Relaxed surfaces of ZrCu2P2 (P-3m1)

Miller indices refer to the conventional cell with roughly a = 3.8 Å, c = 6.1 Å. A slab's termination, or an adsorbate's site, needn't be the most stable one. Unless it was free, the lattice is the bulk crystal's, which may come from another functional.

A (10-11) slab (10 Cu, 10 P and 5 Zr atoms), relaxed in PBEsol:
25
Lattice="3.7722 0 0 1.8861 6.9086 0 0 0 28.2885" pbc="T T F"
P 3.772 0.189 8.049
Cu 1.886 1.307 8.103
P 1.886 3.538 8.497
Zr 3.773 5.374 8.582
Cu 3.772 2.474 9.255
Cu 1.887 6.791 10.363
P 3.773 5.682 11.072
Zr 1.887 3.77 11.256
P 3.772 1.932 11.481
Cu 1.886 0.864 12.165
Cu 3.772 5.229 13.28
P 1.886 4.14 13.899
Zr 3.772 2.274 14.144
P 1.886 0.408 14.389
Cu 1.886 6.228 15.009
Cu 1.887 3.685 16.123
P 3.773 2.616 16.808
Zr 1.886 0.778 17.032
P 1.886 5.775 17.217
Cu 3.772 4.666 17.925
Cu 3.773 2.074 19.033
Zr 1.886 6.083 19.706
P 1.887 1.011 19.792
Cu 1.887 3.241 20.186
P 3.773 4.359 20.24

A (0001) slab (6 Cu, 6 P and 3 Zr atoms), relaxed in PBEsol:
15
Lattice="3.7722 0 0 -1.8861 3.2668 0 0 0 31.5389" pbc="T T F"
Cu 1.886 1.089 7.849
P 0 2.178 8.071
Zr 0 0 9.696
P 1.886 1.089 11.221
Cu 0 2.178 11.868
Cu 1.886 1.089 13.59
P 0 2.178 14.231
Zr 0 0 15.769
P 1.886 1.089 17.308
Cu 0 2.178 17.949
Cu 1.886 1.089 19.67
P 0 2.178 20.318
Zr 0 0 21.843
P 1.886 1.089 23.468
Cu 0 2.178 23.69

A (10-12) slab (12 Cu, 12 P and 6 Zr atoms), relaxed in PBEsol:
30
Lattice="3.7722 0 0 0 8.93 0 0 0 26.9024" pbc="T T F"
P 1.886 2.353 7.448
Cu 0 1.304 7.952
Zr 0 4.098 8.04
P 1.886 5.91 8.088
Cu 0 6.966 8.426
P 0 8.835 9.673
Cu 1.886 7.602 10.005
Zr 1.886 1.739 10.106
Cu 1.886 4.89 10.196
P 0 3.614 10.521
P 1.886 6.449 11.959
Cu 0 5.217 12.243
Zr 0 8.291 12.329
Cu 0 2.449 12.46
P 1.886 1.212 12.706
P 0 4.066 14.196
Cu 1.886 2.83 14.442
Zr 1.886 5.917 14.574
Cu 1.886 0.062 14.659
P 0 7.76 14.943
P 1.886 1.665 16.382
Cu 0 0.388 16.706
Zr 0 3.539 16.797
Cu 0 6.606 16.897
P 1.886 5.373 17.229
Cu 1.886 7.243 18.477
P 0 8.298 18.814
Zr 1.886 1.181 18.863
Cu 1.886 3.975 18.951
P 0 2.925 19.454

A (10-13) slab (12 Cu, 12 P and 6 Zr atoms), relaxed in PBEsol:
30
Lattice="3.7722 0 0 1.8861 11.5372 0 0 0 25.0844" pbc="T T F"
P 1.886 1.555 7.452
Cu 3.772 0.423 7.756
Zr 3.772 3.152 8.371
P 1.886 4.918 8.783
P 1.886 10.195 9.108
Cu 3.772 5.889 9.323
Cu 3.772 9.137 9.509
Zr 1.886 0.422 9.91
Cu 1.886 3.501 10.647
P 3.772 2.182 10.699
P 3.772 7.463 10.935
Cu 1.886 6.181 10.986
Zr 1.886 9.216 11.699
Cu 3.772 0.659 12.37
P 3.772 10.944 12.391
Cu 3.772 3.426 12.714
P 1.886 4.679 12.694
Zr 3.772 6.407 13.386
P 1.886 8.16 14.15
Cu 3.772 9.442 14.098
Cu 1.886 0.584 14.437
P 3.772 1.904 14.385
Zr 1.886 3.664 15.174
Cu 1.886 6.485 15.576
Cu 1.886 9.734 15.761
P 3.772 5.427 15.976
P 3.772 10.704 16.301
Zr 3.772 0.933 16.713
Cu 3.772 3.662 17.329
P 1.886 2.53 17.633
